Relaxed structures from a DFT study of these cases:
- (cyclopentadienyl)tris(dimethylamido)hafnium adsorbed on a full inhibitor layer of butylphosphonic acid (bound by BuPO3H2 + OH* → PC4H10O3* + H2O; 3.4 per nm²) on amorphous SiO2 with 4.1 OH per nm²
- the reaction [C4H9O3P]H* + HfCp(NMe2)3 → [C4H9O3P]Hf(C5H5)(NMe2)2* + HNMe2 (HfCp(NMe2)3 = (cyclopentadienyl)tris(dimethylamido)hafnium) at a full inhibitor layer of butylphosphonic acid (bound by BuPO3H2 + OH* → PC4H10O3* + H2O; 3.4 per nm²) on amorphous SiO2 with 4.1 OH per nm²
- the reaction O-H* + HfCp(NMe2)3 → O-Hf(C5H5)(NMe2)2* + HNMe2 (HfCp(NMe2)3 = (cyclopentadienyl)tris(dimethylamido)hafnium) at a full inhibitor layer of butylphosphonic acid (bound by BuPO3H2 + OH* → PC4H10O3* + H2O; 3.4 per nm²) on amorphous SiO2 with 4.1 OH per nm²
- (cyclopentadienyl)tris(dimethylamido)hafnium adsorbed on a full inhibitor layer of butylphosphonic acid (bound by BuPO3H2 + OH* → PC4H10O3* + H2O; 3.4 per nm²), less one molecule per cell, on amorphous SiO2 with 4.1 OH per nm²
- the reaction O-H* + HfCp(NMe2)3 → O-Hf(C5H5)(NMe2)2* + HNMe2 (HfCp(NMe2)3 = (cyclopentadienyl)tris(dimethylamido)hafnium) at a full inhibitor layer of butylphosphonic acid (bound by BuPO3H2 + OH* → PC4H10O3* + H2O; 3.4 per nm²), less one molecule per cell, on amorphous SiO2 with 4.1 OH per nm²
- the reaction [C4H9O3P]H* + HfCp(NMe2)3 → [C4H9O3P]Hf(C5H5)(NMe2)2* + HNMe2 (HfCp(NMe2)3 = (cyclopentadienyl)tris(dimethylamido)hafnium) at a full inhibitor layer of butylphosphonic acid (bound by BuPO3H2 + OH* → PC4H10O3* + H2O; 3.4 per nm²), less one molecule per cell, on amorphous SiO2 with 4.1 OH per nm²

They can include metastable forms and reference structures, such as a clean host or a free molecule. Learned potentials proposed many of the starting structures, and made any amorphous part.

A slab (C20H57O70P5Si29), relaxed in r2SCAN+rVV10 with the first 34 atoms held:
181
Lattice="12.0481 0 0 -0.1842 12.0409 0 0 0 30" pbc="T T F"
H 6.495 8.504 6
H 1.397 2.37 6.221
H 5.891 4.253 6.189
H 11.44 11.547 6.236
O 0.269 11.591 6.618
O 0.771 2.226 6.933
O 8.161 3.645 7.092
H 10.633 4.226 7.212
Si 6.606 3.958 7.436
Si 6.571 8.685 7.449
Si 0.771 0.764 7.654
O 7.192 10.182 7.744
H 2.94 4.14 7.884
Si 9.444 3.98 8.027
O 5.941 2.668 8.148
O 7.549 7.546 8.092
O 5.076 8.57 8.086
O 2.237 0.405 8.21
O 6.488 5.182 8.481
O 9.145 0.083 8.704
O 11.695 0.874 8.784
O 9.067 5.368 8.81
O 3.884 10.753 8.875
O 9.703 2.679 8.951
Si 7.654 6.183 8.968
Si 7.948 10.878 9.001
Si 3.326 0.06 9.346
Si 10.2 1.178 9.301
Si 4.285 9.267 9.312
O 8.806 9.659 9.647
O 2.968 8.441 9.835
O 6.863 11.426 10.101
O 5.329 9.28 10.562
O 2.308 11.819 10.685
Si 2.966 4.287 9.338
O 2.985 5.886 9.458
O 4.479 1.155 9.657
Si 5.345 2.522 9.656
O 4.335 3.727 9.988
O 1.74 3.626 10.18
O 7.334 6.461 10.52
Si 2.861 7.018 10.569
O 6.532 2.661 10.759
O 10.275 1.055 10.905
Si 9.255 9.523 11.208
O 1.424 6.8 11.301
O 10.731 10.062 11.503
O 4.163 7.012 11.554
O 11.72 3.139 11.674
Si 1.282 3.283 11.708
O 9.041 8.01 11.732
Si 7.12 11.48 11.702
O 9.021 3.139 11.818
Si 7.706 7.112 11.934
Si 4.99 8.382 11.906
Si 10.4 2.253 12.01
Si 7.545 2.489 12.011
O 8.269 10.439 12.087
Si 2.052 0.306 12.152
O 7.785 0.894 12.159
O 2.061 1.939 12.21
O 0.356 11.883 12.393
O 6.438 7.97 12.499
O 1.651 4.572 12.673
O 5.908 11.073 12.703
Si 1.167 6.122 12.751
Si 11.42 10.698 12.834
O 3.983 9.18 12.883
O 8.056 5.974 13.032
O 2.834 11.585 13.217
O 11.679 6.167 13.333
O 0.27 9.425 13.341
O 6.94 2.954 13.45
O 10.55 1.665 13.468
O 1.911 7.182 13.752
Si 3.404 10.26 13.942
O 10.391 11.275 13.941
Si 1.156 8.52 14.333
Si 5.982 11.243 14.32
Si 8.303 6.12 14.611
O 6.285 0.735 14.658
Si 10.113 0.69 14.75
Si 7.183 2.067 14.805
Si 11.253 6.6 14.841
O 9.679 6.982 14.865
O 2.322 9.486 14.887
O 7.258 10.396 14.947
O 4.624 10.649 14.927
O 8.701 1.622 15.036
O 8.408 4.66 15.291
O 7.108 7.025 15.258
O 0.063 7.882 15.377
O 1.796 1.097 15.496
O 5.246 5.341 15.534
H 4.175 7.644 15.534
H 5.677 4.464 15.579
H 9.245 8.608 15.617
O 11.31 1.148 15.809
H 3.131 1.906 15.882
O 11.506 5.365 15.871
H -0.103 10.558 15.948
O 9.223 11.604 16.024
O 3.828 2.618 16.094
O 6.363 2.811 16.054
P 8.217 10.503 16.192
H 2.274 4.205 16.348
H 8.382 4.635 16.256
P 6.035 6.474 16.312
P 0.66 0.744 16.401
C 4.798 7.755 16.426
H 5.278 8.732 16.355
O 8.896 9.113 16.375
O 1.852 5.041 16.615
H 1.407 10.649 16.845
C 0.386 11.034 16.803
P 5.105 2.226 16.938
P 0.358 5.028 17.13
O 5.228 0.801 17.279
H 6.456 11.447 17.408
H 3 8.132 17.544
O 6.704 6.032 17.551
C 7.245 10.72 17.649
C 3.97 7.651 17.714
O 0.738 1.439 17.796
H 0.392 2.392 17.799
O 11.936 3.777 17.754
H 0.717 7.288 17.83
H 6.759 9.76 17.839
H 3.757 6.6 17.94
H 5.314 4.341 18.016
H 11.211 9.74 18.019
C 11.678 10.729 18.101
H 10.861 11.443 18.23
C 0.239 6.404 18.259
H 11.216 6.624 18.339
C 5.116 3.323 18.353
H 2.973 3.515 18.584
H 8.705 0.095 18.654
H 4.71 9.395 18.712
H 5.989 3.031 18.947
C 4.666 8.316 18.898
C 8.012 11.194 18.885
H 5.697 7.951 18.952
H 3.451 1.147 19.175
C 3.842 3.266 19.203
H 8.79 10.473 19.157
H 1.245 9.928 19.266
C 0.533 10.762 19.329
H 1.128 11.677 19.316
H 1.9 6 19.579
C 0.808 6.05 19.637
H 6.448 0.045 19.747
C 3.583 1.942 19.914
H 0.464 5.053 19.926
H 3.915 4.063 19.954
C 7.059 11.4 20.058
H 1.465 2.255 20.233
C 3.969 8.053 20.223
H 2.927 8.381 20.194
H 6.569 10.449 20.293
H 0.709 8.059 20.402
H 4.468 1.671 20.503
H 3.978 6.986 20.459
H 11.123 9.822 20.642
C 11.789 10.69 20.626
C 0.389 7.056 20.701
H 11.342 7.088 20.744
H 11.17 11.583 20.743
C 2.359 2.025 20.816
H 4.458 8.58 21.044
H 8.44 0.85 21.081
H 2.179 1.082 21.337
C 7.772 11.934 21.292
H 0.395 10.621 21.498
H 2.48 2.805 21.573
H 8.547 11.241 21.629
H 7.261 0.046 22.119
C 0.95 6.718 22.074
H 2.042 6.714 22.06
H 0.619 5.728 22.398
H 0.628 7.442 22.824

A slab (C29H73HfN2O70P5Si29), relaxed in r2SCAN+rVV10 with the first 34 atoms held:
209
Lattice="12.0481 0 0 -0.1842 12.0409 0 0 0 32.5" pbc="T T F"
H 6.495 8.504 6
H 1.397 2.37 6.221
H 5.891 4.253 6.189
H 11.44 11.547 6.236
O 0.269 11.591 6.618
O 0.771 2.226 6.933
O 8.161 3.645 7.092
H 10.633 4.226 7.212
Si 6.606 3.958 7.436
Si 6.571 8.685 7.449
Si 0.771 0.764 7.654
O 7.192 10.182 7.744
H 2.94 4.14 7.884
Si 9.444 3.98 8.027
O 5.941 2.668 8.148
O 7.549 7.546 8.092
O 5.076 8.57 8.086
O 2.237 0.405 8.21
O 6.488 5.182 8.481
O 9.145 0.083 8.704
O 11.695 0.874 8.784
O 9.067 5.368 8.81
O 3.884 10.753 8.875
O 9.703 2.679 8.951
Si 7.654 6.183 8.968
Si 7.948 10.878 9.001
Si 3.326 0.06 9.347
Si 10.2 1.178 9.301
Si 4.285 9.267 9.312
O 8.806 9.659 9.647
O 2.968 8.441 9.835
O 6.863 11.426 10.101
O 5.329 9.28 10.562
O 2.308 11.819 10.685
Si 2.968 4.294 9.327
O 3.011 5.891 9.44
Si 5.334 2.523 9.645
O 4.478 1.153 9.655
O 4.325 3.723 9.99
O 1.729 3.636 10.144
O 7.391 6.415 10.559
Si 2.861 7.017 10.554
O 6.534 2.67 10.719
O 10.273 1.064 10.906
O 1.405 6.811 11.24
Si 9.212 9.505 11.224
O 10.682 10.078 11.504
O 11.718 3.167 11.637
O 4.144 7.014 11.559
O 9.025 3.187 11.722
Si 1.278 3.312 11.675
Si 7.114 11.513 11.695
O 9.012 8.002 11.79
Si 4.991 8.375 11.906
Si 10.39 2.301 11.968
Si 7.56 2.535 11.952
Si 7.711 7.043 12.018
Si 2.013 0.335 12.125
O 7.784 0.936 12.145
O 8.229 10.44 12.095
O 2.052 1.968 12.187
O 0.299 11.953 12.337
O 6.421 7.926 12.51
O 1.646 4.608 12.619
Si 1.146 6.153 12.696
O 5.871 11.125 12.662
Si 11.367 10.772 12.804
O 3.998 9.198 12.884
O 8.023 5.963 13.202
O 11.654 6.212 13.248
O 2.776 11.596 13.187
O 0.247 9.532 13.334
O 6.973 3.095 13.364
O 10.482 1.778 13.456
O 1.874 7.244 13.681
Si 3.372 10.285 13.906
O 10.324 11.372 13.894
Si 1.122 8.575 14.281
Si 5.899 11.379 14.265
O 6.16 0.894 14.474
Si 10.035 0.784 14.708
Si 7.095 2.185 14.709
Si 8.309 6.087 14.82
Si 11.266 6.616 14.776
O 9.704 6.978 14.869
O 2.306 9.507 14.861
O 4.567 10.753 14.888
O 8.589 1.683 14.992
O 7.173 10.595 14.96
O 5.175 5.473 15.349
O 7.096 7.143 15.322
O 0.035 7.929 15.313
O 1.685 0.936 15.387
H 5.592 4.582 15.406
H 9.178 8.784 15.451
H 2.917 1.71 15.595
H 2.581 3.87 15.629
O 2.037 4.691 15.573
O 3.674 2.43 15.674
O 11.24 1.233 15.77
O 11.7 5.39 15.761
H 5.173 8.75 15.826
H 11.697 10.538 15.821
O 6.139 2.943 15.865
O 8.333 4.934 15.898
H 3.839 7.628 15.903
O 9.19 11.717 16.006
P 5.922 6.567 16.191
O 8.824 9.223 16.244
P 8.167 10.633 16.166
P 0.546 0.669 16.322
C 4.773 7.91 16.396
P 0.903 4.95 16.622
P 4.895 2.214 16.654
H 1.158 10.539 16.716
C 0.156 10.97 16.685
O 5.202 0.825 17.04
H 2.154 6.935 17.065
H 10.194 7.322 17.109
H 4.106 10.348 17.221
H 8.627 1.659 17.512
O 0.536 3.804 17.478
O 6.409 6.029 17.507
H 6.608 11.681 17.542
C 1.402 6.368 17.618
H 2.704 9.393 17.632
O 0.716 1.32 17.728
H 0.65 2.327 17.672
H 7.374 2.873 17.654
H 0.536 7.025 17.718
C 7.277 10.82 17.683
H 4.34 4.261 17.763
H 10.882 9.729 17.84
H 6.622 9.947 17.767
C 4.548 8.331 17.852
C 3.731 9.616 17.941
C 11.435 10.664 17.975
C 4.551 3.234 18.074
C 9.891 6.995 18.085
C 8.192 2.394 18.2
H 10.691 11.442 18.155
Hf 8.245 5.142 18.278
H 4.056 7.527 18.406
H 5.514 8.459 18.353
H 3.251 1.55 18.533
H 2.442 3.093 18.485
H 8.095 8.254 18.457
N 9.161 3.376 18.621
H 11.306 5.346 18.599
H 10.704 1.959 18.714
H 5.45 3.287 18.699
C 3.352 2.601 18.817
C 8.791 7.514 18.813
C 10.5 6 18.879
C 8.132 10.996 18.944
H 8.719 11.912 18.853
H 2.955 5.66 18.964
C 1.906 5.969 19.013
H 1.014 9.736 19.004
H 7.732 1.868 19.054
H 8.848 10.179 19.051
C 0.286 10.529 19.194
C 10.247 2.745 19.324
C 3.75 10.246 19.323
H 0.854 11.453 19.329
H 1.357 5.094 19.372
H 5.268 5.947 19.388
H 3.107 11.126 19.352
H 11.029 3.458 19.582
H 2.188 8.014 19.608
H 4.757 10.573 19.575
N 6.893 4.69 19.854
C 1.736 7.106 20.012
H 6.498 11.851 20.042
C 9.797 5.923 20.1
C 8.746 6.862 20.061
H 0.666 7.32 20.113
H 3.419 9.56 20.107
C 5.78 5.526 20.248
C 7.259 11.077 20.19
H 9.896 2.266 20.255
C 3.43 2.659 20.339
H 10.948 9.306 20.333
H 6.719 10.131 20.31
H 5.501 2.015 20.468
C 11.554 10.21 20.459
H 4.325 0.725 20.699
H 2.462 2.334 20.736
H 3.56 3.695 20.667
H 10.88 11.03 20.716
H 8.172 3.33 20.842
H 5.054 4.947 20.834
H 8.014 7.025 20.836
C 4.531 1.776 20.91
H 10 5.232 20.904
H 6.081 6.369 20.902
C 7.394 4.059 21.062
H 3.42 6.649 21.3
H 0.172 10.049 21.31
H 8.788 0.268 21.36
C 2.339 6.79 21.372
C 8.053 11.369 21.454
H 6.586 3.548 21.602
H 8.775 10.577 21.658
H 7.816 4.792 21.775
H 1.912 5.873 21.787
H 4.623 1.892 21.992
H 2.154 7.595 22.085
H 7.394 11.455 22.319

A slab (C20H57O70P5Si29), relaxed in r2SCAN+rVV10 with the first 34 atoms held:
181
Lattice="12.0481 0 0 -0.1842 12.0409 0 0 0 30" pbc="T T F"
H 6.495 8.504 6
H 1.397 2.37 6.221
H 5.891 4.253 6.189
H 11.44 11.547 6.236
O 0.269 11.591 6.618
O 0.771 2.226 6.933
O 8.161 3.645 7.092
H 10.633 4.226 7.212
Si 6.606 3.958 7.436
Si 6.571 8.685 7.449
Si 0.771 0.764 7.654
O 7.192 10.182 7.744
H 2.94 4.14 7.884
Si 9.444 3.98 8.027
O 5.941 2.668 8.148
O 7.549 7.546 8.092
O 5.076 8.57 8.086
O 2.237 0.405 8.21
O 6.488 5.182 8.481
O 9.145 0.083 8.704
O 11.695 0.874 8.784
O 9.067 5.368 8.81
O 3.884 10.753 8.875
O 9.703 2.679 8.951
Si 7.654 6.183 8.968
Si 7.948 10.878 9.001
Si 3.326 0.06 9.346
Si 10.2 1.178 9.301
Si 4.285 9.267 9.312
O 8.806 9.659 9.647
O 2.968 8.441 9.835
O 6.863 11.426 10.101
O 5.329 9.28 10.562
O 2.308 11.819 10.685
Si 2.997 4.3 9.333
O 3.01 5.895 9.472
O 4.474 1.163 9.662
Si 5.358 2.52 9.664
O 4.362 3.74 9.991
O 1.778 3.622 10.162
O 7.31 6.472 10.514
Si 2.85 7.028 10.58
O 6.524 2.656 10.796
O 10.332 1.086 10.901
Si 9.201 9.484 11.211
O 1.404 6.808 11.287
O 10.691 10.019 11.428
O 11.724 3.248 11.589
O 4.13 7.039 11.59
Si 1.287 3.32 11.681
O 9.026 7.973 11.742
Si 7.108 11.485 11.713
O 9.046 3.156 11.788
Si 4.989 8.394 11.926
O 7.923 0.875 12.033
Si 10.449 2.323 11.956
Si 7.598 2.449 11.994
Si 7.688 7.078 11.954
Si 2.008 0.318 12.122
O 8.186 10.368 12.098
O 2.002 1.95 12.212
O 0.308 11.88 12.278
O 6.432 7.958 12.517
O 1.666 4.595 12.655
Si 1.12 6.131 12.735
Si 11.468 10.619 12.705
O 5.881 11.314 12.768
O 4.016 9.255 12.893
O 8.045 5.901 12.986
O 0.388 9.397 13.145
O 11.627 6.186 13.277
O 2.721 11.614 13.251
O 10.748 1.734 13.415
O 7.067 2.785 13.499
O 1.876 7.159 13.761
O 10.449 11.167 13.842
H 4.488 5.07 13.872
Si 3.348 10.29 13.95
O 5.146 5.736 14.11
Si 1.118 8.52 14.285
Si 5.904 11.352 14.411
Si 10.29 0.595 14.474
O 9.295 4.161 14.522
Si 8.537 5.562 14.478
O 8.734 0.927 14.709
Si 7.432 1.869 14.808
Si 11.247 6.573 14.828
O 2.268 9.488 14.874
O 7.083 10.366 14.934
O 6.215 0.809 14.974
O 9.633 6.706 14.988
O 4.504 10.775 14.955
O -0.085 7.984 15.244
H 9.742 3.888 15.388
O 7.239 5.711 15.47
P 5.669 5.562 15.602
O 11.184 0.845 15.796
O 11.928 5.479 15.797
H 5.352 7.896 15.881
H 8.707 8.095 15.896
H 3.068 6.923 15.964
O 7.543 2.794 16.13
O 5.201 4.308 16.221
H 11.437 10.319 16.232
O 7.939 8.492 16.344
P 7.862 10.073 16.295
O 9.171 10.741 16.335
C 5.146 7.015 16.498
O 1.018 3.504 16.679
O 10.486 3.614 16.715
H 1.017 10.714 16.823
P 11.788 4.326 16.879
C 3.665 6.927 16.88
H 0.973 2.491 17.06
C -0.048 10.716 17.076
P 11.72 0.405 17.214
H 3.473 9.029 17.341
H 5.357 2.998 17.357
H 3.477 5.967 17.372
H 5.791 7.091 17.378
O 0.871 1.236 17.547
H 5.813 9.884 17.482
H 6.474 11.524 17.503
C 6.73 10.466 17.616
P 7.385 2.525 17.686
C 3.216 8.066 17.795
O 5.84 2.331 17.905
H 2.122 8.049 17.857
H 7.181 4.84 18.028
H -0.105 8.809 18.022
H 9.659 0.871 18.07
H 8.863 4.302 18.07
O 8.14 1.341 18.156
O 10.597 0.567 18.269
C 11.737 9.849 18.305
C 7.856 4.078 18.431
C 11.888 5.16 18.462
H 0.785 5.713 18.488
H 11.076 5.895 18.523
H 10.673 9.897 18.554
C 7.349 10.241 18.996
H 8.328 10.73 19.031
C 3.796 7.968 19.201
H 4.887 8.036 19.2
H 7.52 9.169 19.154
H 1.584 10.27 19.224
H 0.529 3.389 19.483
C 0.531 10.215 19.519
H 10.85 3.63 19.572
C 11.809 4.158 19.615
H 3.525 7.015 19.665
H 3.422 8.768 19.842
H 0.26 11.218 19.864
H 6.361 11.878 19.95
C 7.802 4.07 19.957
H 5.471 10.367 20.042
H 9.074 5.795 20.121
C 6.474 10.801 20.11
H 7.363 6.164 20.158
H 8.52 3.34 20.344
H 6.814 3.747 20.3
H 0.669 8.209 20.331
C 8.113 5.453 20.523
C 0.36 9.209 20.65
C -0.072 4.813 20.981
H 0.893 5.33 21.018
H 11.362 9.146 20.961
H 11.211 5.587 21.112
H 0.953 9.478 21.526
C 7.065 10.534 21.487
H 8.062 10.971 21.573
H 7.157 9.46 21.674
H 0.627 3.045 22.019
C 8.152 5.476 22.043
H 10.931 3.271 22.088
C 11.888 3.797 22.111
H 6.445 10.957 22.279
H 8.923 4.803 22.425
H 8.367 6.477 22.423
H 7.196 5.157 22.465
H -0.06 4.271 23.089

A slab (C31H80HfN3O70P5Si29), relaxed in r2SCAN+rVV10 with the first 34 atoms held:
219
Lattice="12.0481 0 0 -0.1842 12.0409 0 0 0 32.5" pbc="T T F"
H 6.495 8.504 6
H 1.397 2.37 6.221
H 5.891 4.253 6.189
H 11.44 11.547 6.236
O 0.269 11.591 6.618
O 0.771 2.226 6.933
O 8.161 3.645 7.092
H 10.633 4.226 7.212
Si 6.606 3.958 7.436
Si 6.571 8.685 7.449
Si 0.771 0.764 7.654
O 7.192 10.182 7.744
H 2.94 4.14 7.884
Si 9.444 3.98 8.027
O 5.941 2.668 8.148
O 7.549 7.546 8.092
O 5.076 8.57 8.086
O 2.237 0.405 8.21
O 6.488 5.182 8.481
O 9.145 0.083 8.704
O 11.695 0.874 8.784
O 9.067 5.368 8.81
O 3.884 10.753 8.875
O 9.703 2.679 8.951
Si 7.654 6.183 8.968
Si 7.948 10.878 9.001
Si 3.326 0.06 9.347
Si 10.2 1.178 9.301
Si 4.285 9.267 9.312
O 8.806 9.659 9.647
O 2.968 8.441 9.835
O 6.863 11.426 10.101
O 5.329 9.28 10.562
O 2.308 11.819 10.685
Si 2.999 4.291 9.332
O 3.015 5.888 9.457
O 4.475 1.16 9.66
Si 5.365 2.514 9.676
O 4.365 3.735 9.994
O 1.774 3.615 10.159
O 7.303 6.481 10.506
Si 2.854 7.02 10.563
O 10.318 1.088 10.904
O 6.5 2.621 10.851
Si 9.208 9.478 11.204
O 1.402 6.798 11.256
O 10.699 10.022 11.393
O 11.71 3.235 11.595
O 4.14 7.025 11.566
Si 1.275 3.312 11.677
O 9.043 7.965 11.732
Si 7.108 11.468 11.714
O 9.01 3.138 11.823
Si 7.698 7.08 11.943
Si 4.995 8.379 11.916
Si 10.425 2.32 11.969
Si 2.013 0.318 12.122
O 7.922 0.846 12.089
Si 7.571 2.418 12.066
O 8.184 10.348 12.092
O 2.005 1.95 12.214
O 0.313 11.887 12.277
O 6.446 7.967 12.504
O 1.656 4.591 12.643
Si 1.109 6.127 12.703
Si 11.452 10.634 12.679
O 5.87 11.283 12.758
O 8.063 5.885 12.947
O 4.003 9.232 12.874
O 0.354 9.408 13.15
O 11.611 6.177 13.235
O 2.73 11.609 13.251
O 10.715 1.75 13.438
O 7.043 2.724 13.585
H 4.535 5.199 13.666
O 1.857 7.162 13.724
O 10.398 11.2 13.763
Si 3.342 10.266 13.93
O 5.126 5.894 13.982
Si 1.097 8.513 14.264
Si 5.915 11.295 14.397
Si 10.285 0.591 14.488
O 9.174 4.099 14.54
Si 8.501 5.536 14.454
Si 11.246 6.539 14.793
O 8.76 0.961 14.858
Si 7.414 1.853 14.937
O 2.251 9.479 14.852
O 7.082 10.279 14.889
O 4.509 10.721 14.943
O 6.247 0.719 15.021
O 9.634 6.638 14.986
O -0.095 7.948 15.221
H 9.694 3.856 15.386
O 7.189 5.774 15.396
P 5.611 5.618 15.475
O -0.083 5.428 15.726
O 11.266 0.755 15.766
H 3.019 6.931 15.844
H 5.301 7.944 15.857
H 8.652 7.937 15.907
O 5.137 4.331 15.999
H 3.829 0.703 16.083
H 11.653 10.278 16.071
O 9.324 10.506 16.065
P 7.962 9.974 16.177
O 7.375 2.687 16.32
O 7.902 8.403 16.32
C 5.08 7.035 16.427
O 0.956 3.406 16.622
O 10.445 3.605 16.62
H 4.564 2.214 16.66
P 11.753 4.289 16.809
C 3.592 6.935 16.774
C 3.869 1.417 16.908
H 0.843 2.446 17.04
C 0.007 10.604 17.03
H 1.096 10.634 16.954
H 2.876 1.824 17.058
P 11.671 0.258 17.214
H 3.379 9.023 17.205
H 3.396 5.979 17.26
H 5.708 7.069 17.323
H 6.012 10.127 17.547
H 3.256 10.978 17.465
H 6.955 11.637 17.484
C 7.026 10.547 17.587
O 0.707 1.185 17.685
H 3.613 3.9 17.677
H 8.665 4.865 17.724
H 2.02 8.047 17.711
C 3.115 8.072 17.673
H 6.908 5 17.838
H 11.9 8.612 17.772
P 7.591 2.753 17.904
H 5.25 0.424 17.981
O 10.444 0.214 18.134
H 10.51 9.613 18.136
C 11.601 9.614 18.102
N 4.297 0.736 18.152
H 9.757 1.004 18.157
O 8.772 1.955 18.328
C 7.784 4.502 18.257
C 11.83 5.107 18.396
H 11.145 5.964 18.373
C 3.286 11.585 18.374
H 0.798 5.496 18.535
O 6.314 2.289 18.596
H 2.273 11.897 18.615
C 3.527 3.925 18.751
C 7.741 10.2 18.892
H 8.738 10.644 18.864
H 7.87 9.114 18.962
C 3.662 8.009 19.094
H 4.754 8.089 19.117
H 1.842 2.546 19.157
H 3.69 11.003 19.2
H 10.439 3.766 19.345
H 5.231 5.227 19.319
H 1.211 9.896 19.435
C 2.593 3.218 19.54
H 0.042 3.263 19.488
C 11.448 4.145 19.522
C 0.118 9.87 19.49
C 4.395 4.614 19.619
H 3.392 7.067 19.575
H 7.03 6.75 19.697
H 8.784 6.729 19.703
H 3.267 8.821 19.708
C 7.88 4.766 19.758
H 11.849 10.858 19.84
H 6.799 11.775 20.01
Hf 4.769 2.134 20.057
C 7.9 6.241 20.134
C 7.006 10.704 20.124
H 8.774 4.289 20.163
H 0.041 7.814 20.171
H 6.036 10.201 20.211
H 7.04 4.287 20.27
H 8.04 1.832 20.524
C 11.732 8.8 20.482
H 1.768 1.003 20.587
H 10.641 8.751 20.551
C 2.871 3.496 20.903
C 11.556 4.79 20.896
C 3.993 4.354 20.95
H 0.516 5.204 21.018
H 10.865 5.639 20.955
H 1.948 11.392 21.07
N 3.784 0.667 21.166
C 2.362 0.406 21.278
H 8.758 11.06 21.338
C 7.835 10.476 21.38
C 7.65 2.008 21.525
N 6.215 2.187 21.531
H 0.073 8.992 21.484
H 8.115 9.425 21.468
C 7.888 6.4 21.649
H 4.116 10.705 21.644
H 2.345 3.098 21.756
H 4.468 4.733 21.842
H 8.16 2.89 21.942
H 10.267 3.375 21.916
H 11.974 2.966 21.985
C 11.268 3.8 22.015
H 7.894 7.444 21.96
C 4.283 11.737 21.999
H 5.355 11.92 22.015
H 6.997 5.93 22.074
H 8.758 5.912 22.097
H 7.939 1.158 22.16
H 2 0.604 22.302
H 7.298 10.757 22.287
C 5.791 2.449 22.895
H 4.704 2.491 22.978
H 11.34 4.267 22.998
H 3.909 11.77 23.035
H 6.207 3.399 23.27
H 6.14 1.659 23.577
